Relaxed structures from a DFT study of N at the coincidence interface of Ru(0001) with bcc Ta(110)

They can include metastable forms and reference structures, such as a clean host or a free molecule. Learned potentials proposed many of the starting structures, and made any amorphous part.

A periodic cell (NRu84Ta40), relaxed in r2SCAN with the first 22 atoms held:
125
Lattice="-4.0563 7.0257 0 -6.7605 -7.0257 0 -0.5443 -0.341 24.4468" pbc="T T T"
Ta -5.84 -5.061 20.402
Ta -8.843 -3.606 20.443
Ta -6.482 -2.196 20.449
Ta -9.472 -0.865 20.43
Ta -4.063 -0.865 20.43
Ta -7.08 0.648 20.432
Ta -1.671 0.648 20.432
Ta -4.488 1.965 20.402
Ta -7.491 3.42 20.443
Ta -5.131 4.83 20.449
Ru -6.695 -4.581 22.696
Ru -5.197 -2.349 22.712
Ru -7.977 -2.241 22.729
Ru -2.569 -2.241 22.729
Ru -9.255 0.135 22.736
Ru -3.846 0.135 22.736
Ru -7.994 2.344 22.735
Ru -2.585 2.344 22.735
Ru -5.344 2.445 22.696
Ru -3.846 4.677 22.712
Ru -6.494 -0.021 22.759
Ru -1.085 -0.021 22.759
Ru -6.049 -5.842 0.423
Ru -7.433 -3.501 0.416
Ru -4.72 -3.524 0.41
Ru -8.768 -1.155 0.416
Ru -6.049 -1.189 0.421
Ru -3.36 -1.156 0.417
Ru -7.381 1.162 0.438
Ru -4.698 1.185 0.422
Ru -1.973 1.161 0.439
Ru -6.081 3.524 0.417
Ru -3.369 3.501 0.41
Ru -4.696 5.837 0.422
Ru -6.07 -4.285 2.522
Ru -4.705 -1.958 2.518
Ru -2.009 -1.95 2.515
Ru -7.416 -1.95 2.519
Ru -8.762 0.392 2.523
Ru -6.054 0.383 2.525
Ru -3.354 0.391 2.523
Ru -0.645 0.383 2.528
Ru -7.418 2.73 2.522
Ru -4.718 2.741 2.526
Ru -2.01 2.731 2.52
Ru -3.351 5.068 2.517
Ru -6.068 -5.854 4.655
Ru -7.421 -3.515 4.664
Ru -4.719 -3.515 4.662
Ru -8.773 -1.172 4.663
Ru -6.067 -1.172 4.664
Ru -3.367 -1.173 4.664
Ru -7.423 1.168 4.66
Ru -4.718 1.17 4.657
Ru -2.013 1.168 4.655
Ru -6.072 3.509 4.665
Ru -3.367 3.511 4.661
Ru -4.715 5.854 4.66
Ru -6.07 -4.3 6.803
Ru -7.416 -1.961 6.799
Ru -4.722 -1.953 6.803
Ru -2.007 -1.96 6.789
Ru -8.781 0.385 6.804
Ru -6.086 0.395 6.799
Ru -3.374 0.387 6.799
Ru -0.671 0.396 6.798
Ru -7.432 2.733 6.811
Ru -4.718 2.729 6.803
Ru -2.018 2.733 6.802
Ru -3.363 5.071 6.798
Ru -6.092 -5.87 8.914
Ru -7.425 -3.531 8.905
Ru -4.731 -3.503 8.91
Ru -8.751 -1.182 8.895
Ru -6.082 -1.158 8.912
Ru -3.354 -1.184 8.882
Ru -7.462 1.182 8.916
Ru -4.749 1.161 8.902
Ru -2.045 1.173 8.896
Ru -6.074 3.487 8.905
Ru -3.38 3.517 8.907
Ru -4.712 5.869 8.891
Ru -6.041 5.05 10.925
Ru -6.041 -4.349 11.042
Ru -4.698 -1.879 11.036
Ru -3.436 0.344 11.017
Ru -6.167 0.457 11.048
Ru -2.053 2.749 11.03
Ru -3.333 5.127 10.995
Ru -7.335 -2.037 11.054
Ru -8.855 0.327 11.077
Ru -0.742 0.458 11.084
Ru -4.691 2.678 11.061
Ru -7.464 2.792 11.09
Ta -7.353 -4.343 13.335
Ta -2.818 -1.376 13.285
Ta -8.419 1.382 13.345
Ta -5.972 2.876 13.345
Ta -3.321 3.962 13.288
Ta -5.039 -2.935 13.352
Ta -7.95 -1.379 13.383
Ta -10.864 -0.285 13.372
Ta -5.461 -0.067 13.385
Ta -2.981 1.294 13.371
N -5.087 4.843 13.709
Ta -5.898 -5.011 15.72
Ta -4.036 -0.778 15.75
Ta -6.972 0.633 15.744
Ta -7.55 3.424 15.744
Ta -8.816 -3.631 15.754
Ta -6.45 -2.186 15.754
Ta -9.377 -0.799 15.758
Ta -1.56 0.597 15.768
Ta -4.527 2.023 15.758
Ta -5.088 4.819 15.757
Ta -7.362 -4.328 18.06
Ta -4.972 -2.887 18.081
Ta -7.926 -1.524 18.085
Ta -2.543 -1.507 18.105
Ta -10.922 -0.108 18.078
Ta -5.526 -0.078 18.078
Ta -8.473 1.314 18.07
Ta -3.062 1.307 18.089
Ta -6.029 2.722 18.064
Ta -3.598 4.111 18.106

A periodic cell (NRu84Ta40), relaxed in r2SCAN with the first 22 atoms held:
125
Lattice="-4.0563 7.0257 0 -6.7605 -7.0257 0 -0.5443 -0.341 24.4468" pbc="T T T"
Ta -5.84 -5.061 20.402
Ta -8.843 -3.606 20.443
Ta -6.482 -2.196 20.449
Ta -9.472 -0.865 20.43
Ta -4.063 -0.865 20.43
Ta -7.08 0.648 20.432
Ta -1.671 0.648 20.432
Ta -4.488 1.965 20.402
Ta -7.491 3.42 20.443
Ta -5.131 4.83 20.449
Ru -6.695 -4.581 22.696
Ru -5.197 -2.349 22.712
Ru -7.977 -2.241 22.729
Ru -2.569 -2.241 22.729
Ru -9.255 0.135 22.736
Ru -3.846 0.135 22.736
Ru -7.994 2.344 22.735
Ru -2.585 2.344 22.735
Ru -5.344 2.445 22.696
Ru -3.846 4.677 22.712
Ru -6.494 -0.021 22.759
Ru -1.085 -0.021 22.759
Ru -6.049 -5.846 0.423
Ru -7.434 -3.507 0.419
Ru -4.721 -3.528 0.41
Ru -8.767 -1.16 0.417
Ru -6.048 -1.194 0.42
Ru -3.359 -1.159 0.415
Ru -7.382 1.157 0.439
Ru -4.697 1.179 0.423
Ru -1.973 1.158 0.44
Ru -6.081 3.52 0.416
Ru -3.369 3.497 0.409
Ru -4.697 5.833 0.421
Ru -6.07 -4.293 2.524
Ru -7.417 -1.958 2.519
Ru -4.704 -1.967 2.518
Ru -2.008 -1.958 2.518
Ru -8.762 0.384 2.525
Ru -6.053 0.374 2.527
Ru -3.354 0.383 2.522
Ru -0.645 0.375 2.528
Ru -7.418 2.723 2.523
Ru -4.718 2.733 2.523
Ru -2.01 2.723 2.523
Ru -3.353 5.06 2.519
Ru -6.07 -5.867 4.656
Ru -7.424 -3.527 4.67
Ru -4.718 -3.525 4.665
Ru -8.773 -1.185 4.663
Ru -6.066 -1.184 4.657
Ru -3.367 -1.185 4.661
Ru -7.421 1.157 4.658
Ru -4.717 1.16 4.657
Ru -2.016 1.157 4.657
Ru -6.07 3.498 4.668
Ru -3.369 3.501 4.664
Ru -4.717 5.842 4.661
Ru -6.069 -4.315 6.801
Ru -7.414 -1.973 6.795
Ru -4.721 -1.967 6.805
Ru -2.013 -1.974 6.8
Ru -8.78 0.369 6.8
Ru -6.081 0.378 6.8
Ru -3.377 0.366 6.803
Ru -0.677 0.379 6.797
Ru -7.432 2.716 6.808
Ru -4.722 2.71 6.806
Ru -2.024 2.719 6.804
Ru -3.368 5.062 6.799
Ru -6.097 -5.892 8.904
Ru -7.429 -3.549 8.909
Ru -4.735 -3.513 8.919
Ru -8.755 -1.21 8.887
Ru -6.071 -1.18 8.917
Ru -3.355 -1.205 8.896
Ru -4.744 1.137 8.915
Ru -7.454 1.157 8.913
Ru -2.054 1.158 8.899
Ru -6.077 3.476 8.901
Ru -3.392 3.516 8.891
Ru -4.726 5.849 8.904
Ru -6.078 -4.357 10.986
Ru -7.35 -2.048 11.033
Ru -8.825 0.308 11
Ru -3.428 0.316 11.044
Ru -0.772 0.405 11.044
Ru -7.47 2.759 11.044
Ru -2.092 2.759 11.015
Ru -5.987 4.976 11.034
Ru -4.687 -1.916 11.087
Ru -6.163 0.429 11.075
Ru -4.698 2.659 11.054
Ru -3.345 5.152 11.054
Ta -7.612 -4.115 13.297
Ta -8.096 1.25 13.291
Ta -5.96 2.809 13.345
Ta -4.965 -3.049 13.363
Ta -7.997 -1.417 13.38
Ta -2.569 -1.41 13.354
Ta -5.371 -0.169 13.383
Ta -10.741 0.051 13.366
Ta -3.043 1.352 13.355
Ta -3.639 4.149 13.351
N -5.861 -5.023 13.667
Ta -5.882 -4.976 15.743
Ta -3.986 -0.793 15.733
Ta -4.54 2.048 15.739
Ta -7.465 3.426 15.747
Ta -5.088 4.875 15.729
Ta -8.894 -3.575 15.759
Ta -6.444 -2.187 15.76
Ta -9.391 -0.775 15.758
Ta -6.911 0.595 15.786
Ta -1.576 0.636 15.755
Ta -7.389 -4.3 18.081
Ta -4.961 -2.904 18.08
Ta -7.922 -1.509 18.093
Ta -2.513 -1.504 18.067
Ta -10.919 -0.064 18.075
Ta -5.494 -0.094 18.082
Ta -8.449 1.311 18.103
Ta -3.062 1.331 18.081
Ta -6.014 2.708 18.065
Ta -3.625 4.15 18.077

A periodic cell (NRu84Ta40), relaxed in r2SCAN with the first 22 atoms held:
125
Lattice="-4.0563 7.0257 0 -6.7605 -7.0257 0 -0.5443 -0.341 24.4468" pbc="T T T"
Ta -5.84 -5.061 20.402
Ta -8.843 -3.606 20.443
Ta -6.482 -2.196 20.449
Ta -9.472 -0.865 20.43
Ta -4.063 -0.865 20.43
Ta -7.08 0.648 20.432
Ta -1.671 0.648 20.432
Ta -4.488 1.965 20.402
Ta -7.491 3.42 20.443
Ta -5.131 4.83 20.449
Ru -6.695 -4.581 22.696
Ru -5.197 -2.349 22.712
Ru -7.977 -2.241 22.729
Ru -2.569 -2.241 22.729
Ru -9.255 0.135 22.736
Ru -3.846 0.135 22.736
Ru -7.994 2.344 22.735
Ru -2.585 2.344 22.735
Ru -5.344 2.445 22.696
Ru -3.846 4.677 22.712
Ru -6.494 -0.021 22.759
Ru -1.085 -0.021 22.759
Ru -6.036 -5.839 0.423
Ru -7.419 -3.498 0.417
Ru -4.706 -3.521 0.411
Ru -8.753 -1.151 0.414
Ru -6.034 -1.186 0.42
Ru -3.344 -1.152 0.416
Ru -7.367 1.166 0.44
Ru -4.684 1.188 0.423
Ru -1.958 1.166 0.439
Ru -6.066 3.528 0.419
Ru -3.354 3.505 0.41
Ru -4.682 5.84 0.421
Ru -6.043 -4.278 2.524
Ru -4.679 -1.952 2.517
Ru -7.391 -1.943 2.519
Ru -1.981 -1.943 2.52
Ru -8.735 0.397 2.524
Ru -6.027 0.389 2.526
Ru -3.327 0.398 2.522
Ru -0.619 0.389 2.526
Ru -7.392 2.737 2.522
Ru -4.691 2.748 2.523
Ru -1.984 2.737 2.522
Ru -3.326 5.074 2.518
Ru -6.03 -5.843 4.656
Ru -7.383 -3.504 4.665
Ru -4.681 -3.503 4.666
Ru -8.734 -1.162 4.662
Ru -6.027 -1.161 4.662
Ru -3.327 -1.163 4.658
Ru -7.383 1.179 4.663
Ru -4.677 1.182 4.656
Ru -1.974 1.18 4.66
Ru -6.031 3.52 4.663
Ru -3.328 3.523 4.667
Ru -4.674 5.864 4.662
Ru -6.024 -4.284 6.807
Ru -7.367 -1.944 6.802
Ru -4.667 -1.934 6.801
Ru -1.958 -1.945 6.795
Ru -8.73 0.399 6.803
Ru -6.034 0.408 6.799
Ru -3.319 0.397 6.794
Ru -0.623 0.412 6.797
Ru -7.378 2.749 6.806
Ru -4.667 2.743 6.802
Ru -1.968 2.748 6.807
Ru -3.311 5.094 6.806
Ru -6.027 -5.851 8.909
Ru -7.373 -3.507 8.919
Ru -4.682 -3.483 8.905
Ru -8.691 -1.164 8.896
Ru -3.28 -1.171 8.887
Ru -6.021 -1.143 8.905
Ru -7.406 1.197 8.919
Ru -4.672 1.173 8.895
Ru -1.994 1.195 8.908
Ru -6.014 3.519 8.909
Ru -3.315 3.551 8.894
Ru -4.66 5.882 8.891
Ru -5.991 -4.34 11.042
Ru -10.034 -1.874 11.039
Ru -4.632 -1.872 11.001
Ru -3.362 0.331 11.049
Ru -6.07 0.497 11.018
Ru -0.667 0.492 11.026
Ru -4.618 2.698 11.007
Ru -7.412 2.773 11.001
Ru -5.902 5.038 11.047
Ru -7.24 -2.008 11.093
Ru -8.765 0.353 11.084
Ru -2.013 2.786 11.063
Ta -7.489 -4.396 13.347
Ta -5.346 -2.85 13.314
Ta -10.903 -0.201 13.349
Ta -5.821 2.525 13.31
Ta -3.615 4.056 13.345
Ta -2.719 -1.64 13.363
Ta -8.097 -1.439 13.378
Ta -5.482 -0.182 13.375
Ta -3.03 1.259 13.362
Ta -8.471 1.437 13.375
N -7.582 3.412 13.644
Ta -5.984 -5.02 15.749
Ta -8.908 -3.641 15.739
Ta -9.481 -0.804 15.731
Ta -1.601 0.54 15.733
Ta -7.566 3.379 15.74
Ta -6.544 -2.201 15.792
Ta -4.073 -0.826 15.756
Ta -7.009 0.579 15.761
Ta -4.551 1.978 15.767
Ta -5.115 4.78 15.752
Ta -7.407 -4.328 18.065
Ta -5.01 -2.909 18.101
Ta -2.55 -1.551 18.078
Ta -7.976 -1.522 18.086
Ta -10.953 -0.11 18.065
Ta -5.545 -0.105 18.09
Ta -8.5 1.307 18.077
Ta -3.077 1.279 18.079
Ta -6.038 2.685 18.081
Ta -3.642 4.101 18.08

A periodic cell (NRu84Ta40), relaxed in r2SCAN with the first 22 atoms held:
125
Lattice="-4.0563 7.0257 0 -6.7605 -7.0257 0 -0.5443 -0.341 24.4468" pbc="T T T"
Ta -5.84 -5.061 20.402
Ta -8.843 -3.606 20.443
Ta -6.482 -2.196 20.449
Ta -9.472 -0.865 20.43
Ta -4.063 -0.865 20.43
Ta -7.08 0.648 20.432
Ta -1.671 0.648 20.432
Ta -4.488 1.965 20.402
Ta -7.491 3.42 20.443
Ta -5.131 4.83 20.449
Ru -6.695 -4.581 22.696
Ru -5.197 -2.349 22.712
Ru -7.977 -2.241 22.729
Ru -2.569 -2.241 22.729
Ru -9.255 0.135 22.736
Ru -3.846 0.135 22.736
Ru -7.994 2.344 22.735
Ru -2.585 2.344 22.735
Ru -5.344 2.445 22.696
Ru -3.846 4.677 22.712
Ru -6.494 -0.021 22.759
Ru -1.085 -0.021 22.759
Ru -6.04 -5.838 0.419
Ru -7.423 -3.498 0.419
Ru -4.71 -3.521 0.411
Ru -8.756 -1.151 0.416
Ru -6.038 -1.186 0.42
Ru -3.348 -1.151 0.414
Ru -7.371 1.166 0.441
Ru -4.687 1.188 0.423
Ru -1.962 1.166 0.441
Ru -6.07 3.528 0.417
Ru -3.358 3.505 0.41
Ru -4.686 5.84 0.423
Ru -6.05 -4.279 2.529
Ru -4.685 -1.951 2.518
Ru -7.396 -1.943 2.521
Ru -1.989 -1.943 2.521
Ru -8.742 0.397 2.526
Ru -6.034 0.389 2.527
Ru -3.334 0.397 2.524
Ru -0.626 0.389 2.532
Ru -7.398 2.737 2.523
Ru -4.698 2.746 2.524
Ru -1.991 2.737 2.522
Ru -3.333 5.073 2.518
Ru -6.04 -5.844 4.646
Ru -7.393 -3.504 4.667
Ru -4.689 -3.502 4.666
Ru -8.741 -1.163 4.664
Ru -6.038 -1.162 4.661
Ru -3.336 -1.164 4.663
Ru -7.39 1.177 4.667
Ru -4.689 1.179 4.663
Ru -1.988 1.178 4.664
Ru -6.04 3.52 4.665
Ru -3.34 3.52 4.663
Ru -4.688 5.86 4.664
Ru -6.033 -4.278 6.802
Ru -1.969 -1.951 6.805
Ru -7.378 -1.947 6.808
Ru -4.678 -1.938 6.807
Ru -8.737 0.392 6.792
Ru -6.046 0.406 6.806
Ru -3.335 0.393 6.806
Ru -0.641 0.404 6.789
Ru -7.387 2.747 6.799
Ru -4.682 2.739 6.81
Ru -1.984 2.753 6.791
Ru -3.327 5.086 6.792
Ru -6.041 -5.846 8.859
Ru -7.383 -3.509 8.927
Ru -4.677 -3.475 8.912
Ru -8.704 -1.178 8.913
Ru -6.028 -1.151 8.909
Ru -3.298 -1.177 8.898
Ru -7.42 1.194 8.925
Ru -4.692 1.17 8.915
Ru -2.017 1.199 8.914
Ru -6.03 3.515 8.92
Ru -3.337 3.536 8.9
Ru -4.676 5.873 8.907
Ru -6.009 -4.26 11.015
Ru -8.743 0.352 11.002
Ru -0.725 0.413 10.964
Ru -6.11 0.485 11.043
Ru -3.29 5.107 11.034
Ru -7.263 -2.004 11.091
Ru -4.646 -1.885 11.053
Ru -3.37 0.34 11.05
Ru -4.653 2.678 11.058
Ru -7.409 2.786 11.085
Ru -2.038 2.796 11.073
Ru -5.896 5.034 11.091
N -6.163 -5.824 12.248
Ta -7.414 -4.382 13.372
Ta -5.037 -2.962 13.379
Ta -8.073 -1.511 13.394
Ta -2.719 -1.526 13.376
Ta -10.993 -0.335 13.433
Ta -5.515 -0.181 13.38
Ta -8.47 1.301 13.442
Ta -3.074 1.282 13.371
Ta -6.06 2.686 13.359
Ta -3.638 3.986 13.357
Ta -8.9 -3.65 15.746
Ta -9.462 -0.822 15.748
Ta -4.067 -0.823 15.741
Ta -1.603 0.565 15.748
Ta -4.587 1.997 15.731
Ta -7.548 3.383 15.737
Ta -5.141 4.794 15.744
Ta -5.94 -5.025 15.782
Ta -6.496 -2.232 15.756
Ta -6.997 0.567 15.764
Ta -7.399 -4.338 18.064
Ta -4.992 -2.911 18.08
Ta -7.954 -1.536 18.079
Ta -2.551 -1.533 18.075
Ta -10.947 -0.113 18.076
Ta -5.539 -0.104 18.077
Ta -8.488 1.293 18.086
Ta -3.086 1.291 18.074
Ta -6.042 2.697 18.054
Ta -3.637 4.109 18.075

A periodic cell (NRu84Ta40), relaxed in r2SCAN with the first 22 atoms held:
125
Lattice="-4.0563 7.0257 0 -6.7605 -7.0257 0 -0.5443 -0.341 24.4468" pbc="T T T"
Ta -5.84 -5.061 20.402
Ta -8.843 -3.606 20.443
Ta -6.482 -2.196 20.449
Ta -9.472 -0.865 20.43
Ta -4.063 -0.865 20.43
Ta -7.08 0.648 20.432
Ta -1.671 0.648 20.432
Ta -4.488 1.965 20.402
Ta -7.491 3.42 20.443
Ta -5.131 4.83 20.449
Ru -6.695 -4.581 22.696
Ru -5.197 -2.349 22.712
Ru -7.977 -2.241 22.729
Ru -2.569 -2.241 22.729
Ru -9.255 0.135 22.736
Ru -3.846 0.135 22.736
Ru -7.994 2.344 22.735
Ru -2.585 2.344 22.735
Ru -5.344 2.445 22.696
Ru -3.846 4.677 22.712
Ru -6.494 -0.021 22.759
Ru -1.085 -0.021 22.759
Ru -6.049 -5.851 0.424
Ru -7.434 -3.511 0.415
Ru -4.721 -3.532 0.409
Ru -8.768 -1.165 0.417
Ru -6.047 -1.197 0.42
Ru -3.358 -1.164 0.417
Ru -7.381 1.153 0.439
Ru -4.697 1.176 0.422
Ru -1.972 1.153 0.44
Ru -6.081 3.516 0.418
Ru -3.368 3.493 0.41
Ru -4.695 5.828 0.418
Ru -6.07 -4.3 2.525
Ru -7.416 -1.965 2.518
Ru -4.704 -1.973 2.517
Ru -2.008 -1.966 2.523
Ru -8.76 0.377 2.524
Ru -6.053 0.367 2.527
Ru -3.354 0.377 2.522
Ru -0.644 0.368 2.531
Ru -7.418 2.715 2.521
Ru -4.718 2.725 2.524
Ru -2.008 2.716 2.523
Ru -3.352 5.052 2.521
Ru -6.068 -5.874 4.659
Ru -7.42 -3.538 4.666
Ru -4.72 -3.536 4.662
Ru -8.77 -1.196 4.663
Ru -6.067 -1.196 4.666
Ru -3.368 -1.196 4.66
Ru -7.42 1.147 4.662
Ru -4.718 1.148 4.654
Ru -2.012 1.148 4.662
Ru -6.072 3.485 4.668
Ru -3.363 3.487 4.667
Ru -4.714 5.831 4.65
Ru -6.071 -4.329 6.818
Ru -7.415 -1.991 6.803
Ru -4.72 -1.981 6.807
Ru -2.017 -1.991 6.789
Ru -8.782 0.359 6.79
Ru -6.082 0.364 6.805
Ru -3.375 0.357 6.788
Ru -0.672 0.372 6.793
Ru -7.435 2.704 6.81
Ru -4.715 2.694 6.79
Ru -2.019 2.703 6.812
Ru -3.36 5.043 6.79
Ru -6.104 -5.903 8.933
Ru -7.423 -3.568 8.915
Ru -4.741 -3.534 8.921
Ru -8.746 -1.215 8.896
Ru -6.073 -1.2 8.919
Ru -3.356 -1.215 8.888
Ru -7.456 1.145 8.907
Ru -4.743 1.124 8.904
Ru -2.048 1.148 8.921
Ru -6.08 3.438 8.897
Ru -3.379 3.487 8.912
Ru -4.725 5.826 8.858
Ru -7.339 -2.059 11.039
Ru -8.811 0.325 11.033
Ru -0.746 0.404 11.023
Ru -7.482 2.722 11.041
Ru -6.081 4.94 10.955
Ru -3.301 5.05 10.972
Ru -6.059 -4.41 11.117
Ru -4.674 -1.896 11.075
Ru -3.446 0.32 11.053
Ru -6.179 0.402 11.086
Ru -4.676 2.616 11.078
Ru -2.077 2.742 11.079
N -4.759 5.738 12.227
Ta -5.986 2.78 13.341
Ta -7.397 -4.158 13.363
Ta -4.913 -2.907 13.364
Ta -7.955 -1.36 13.368
Ta -2.529 -1.366 13.396
Ta -5.361 -0.095 13.398
Ta -8.306 1.405 13.362
Ta -3.01 1.426 13.364
Ta -3.631 4.203 13.404
Ta -10.726 0.138 13.498
Ta -5.875 -4.939 15.749
Ta -8.858 -3.555 15.74
Ta -6.43 -2.151 15.735
Ta -3.996 -0.749 15.749
Ta -4.533 2.076 15.74
Ta -7.485 3.457 15.729
Ta -9.389 -0.748 15.763
Ta -6.927 0.642 15.761
Ta -1.551 0.66 15.762
Ta -5.084 4.883 15.791
Ta -7.375 -4.287 18.059
Ta -4.964 -2.884 18.068
Ta -7.921 -1.492 18.079
Ta -2.518 -1.495 18.083
Ta -10.915 -0.058 18.081
Ta -5.502 -0.074 18.073
Ta -8.46 1.332 18.083
Ta -3.056 1.336 18.082
Ta -6.017 2.726 18.059
Ta -3.61 4.154 18.084

A periodic cell (NRu84Ta40), relaxed in r2SCAN with the first 22 atoms held:
125
Lattice="-4.0563 7.0257 0 -6.7605 -7.0257 0 -0.5443 -0.341 24.4468" pbc="T T T"
Ta -5.84 -5.061 20.402
Ta -8.843 -3.606 20.443
Ta -6.482 -2.196 20.449
Ta -9.472 -0.865 20.43
Ta -4.063 -0.865 20.43
Ta -7.08 0.648 20.432
Ta -1.671 0.648 20.432
Ta -4.488 1.965 20.402
Ta -7.491 3.42 20.443
Ta -5.131 4.83 20.449
Ru -6.695 -4.581 22.696
Ru -5.197 -2.349 22.712
Ru -7.977 -2.241 22.729
Ru -2.569 -2.241 22.729
Ru -9.255 0.135 22.736
Ru -3.846 0.135 22.736
Ru -7.994 2.344 22.735
Ru -2.585 2.344 22.735
Ru -5.344 2.445 22.696
Ru -3.846 4.677 22.712
Ru -6.494 -0.021 22.759
Ru -1.085 -0.021 22.759
Ru -6.024 -5.841 0.424
Ru -7.408 -3.501 0.416
Ru -4.695 -3.524 0.41
Ru -8.741 -1.154 0.415
Ru -6.021 -1.189 0.421
Ru -3.333 -1.155 0.414
Ru -7.355 1.162 0.434
Ru -4.673 1.184 0.424
Ru -1.946 1.163 0.437
Ru -6.055 3.525 0.419
Ru -3.342 3.502 0.41
Ru -4.669 5.837 0.42
Ru -6.023 -4.284 2.521
Ru -7.37 -1.95 2.52
Ru -4.657 -1.958 2.517
Ru -1.96 -1.948 2.518
Ru -8.715 0.392 2.526
Ru -6.006 0.383 2.527
Ru -3.305 0.392 2.522
Ru -0.598 0.384 2.525
Ru -7.371 2.732 2.525
Ru -4.668 2.743 2.523
Ru -1.963 2.731 2.522
Ru -3.306 5.069 2.517
Ru -7.35 1.171 4.648
Ru -6 -5.854 4.662
Ru -7.354 -3.516 4.661
Ru -4.649 -3.512 4.666
Ru -8.706 -1.172 4.66
Ru -5.993 -1.174 4.66
Ru -3.294 -1.172 4.654
Ru -4.642 1.173 4.657
Ru -1.939 1.171 4.663
Ru -6 3.515 4.664
Ru -3.293 3.517 4.667
Ru -4.644 5.857 4.663
Ru -5.984 -4.298 6.799
Ru -7.333 -1.964 6.79
Ru -4.618 -1.955 6.8
Ru -8.693 0.38 6.791
Ru -5.981 0.393 6.783
Ru -3.271 0.382 6.793
Ru -0.572 0.398 6.808
Ru -7.336 2.745 6.798
Ru -4.629 2.744 6.788
Ru -1.927 2.738 6.815
Ru -5.971 5.07 6.803
Ru -3.271 5.082 6.811
Ru -5.951 -5.87 8.936
Ru -7.325 -3.52 8.92
Ru -4.623 -3.5 8.917
Ru -8.64 -1.18 8.912
Ru -5.965 -1.201 8.876
Ru -3.234 -1.186 8.89
Ru -7.352 1.184 8.851
Ru -4.587 1.183 8.865
Ru -1.933 1.176 8.91
Ru -5.981 3.513 8.934
Ru -3.274 3.536 8.91
Ru -4.62 5.868 8.917
Ru -5.919 0.379 10.836
Ru -7.348 -6.534 11.02
Ru -9.984 -1.885 11.046
Ru -3.296 0.35 11.047
Ru -4.571 2.698 11.033
Ru -5.956 -4.346 11.062
Ru -7.196 -2.032 11.13
Ru -4.577 -1.89 11.062
Ru -8.674 0.336 11.078
Ru -7.34 2.797 11.056
Ru -1.975 2.759 11.08
Ru -5.85 5.017 11.125
N -7.092 1.151 12.243
Ta -7.48 -4.358 13.359
Ta -5.126 -2.91 13.363
Ta -8.145 -1.521 13.401
Ta -2.737 -1.471 13.386
Ta -10.983 -0.219 13.371
Ta -5.611 -0.145 13.352
Ta -3.162 1.322 13.371
Ta -6.108 2.766 13.398
Ta -3.69 4.053 13.353
Ta -8.643 1.361 13.548
Ta -8.948 -3.641 15.738
Ta -9.524 -0.813 15.75
Ta -4.114 -0.816 15.738
Ta -1.668 0.567 15.733
Ta -4.641 2.005 15.734
Ta -7.61 3.398 15.738
Ta -5.19 4.797 15.744
Ta -6.034 -4.999 15.791
Ta -6.554 -2.202 15.765
Ta -7.073 0.585 15.806
Ta -7.433 -4.335 18.07
Ta -5.022 -2.907 18.082
Ta -7.987 -1.532 18.083
Ta -2.578 -1.532 18.071
Ta -10.981 -0.114 18.077
Ta -5.564 -0.102 18.086
Ta -8.527 1.298 18.094
Ta -3.117 1.293 18.068
Ta -6.073 2.698 18.059
Ta -3.668 4.113 18.073
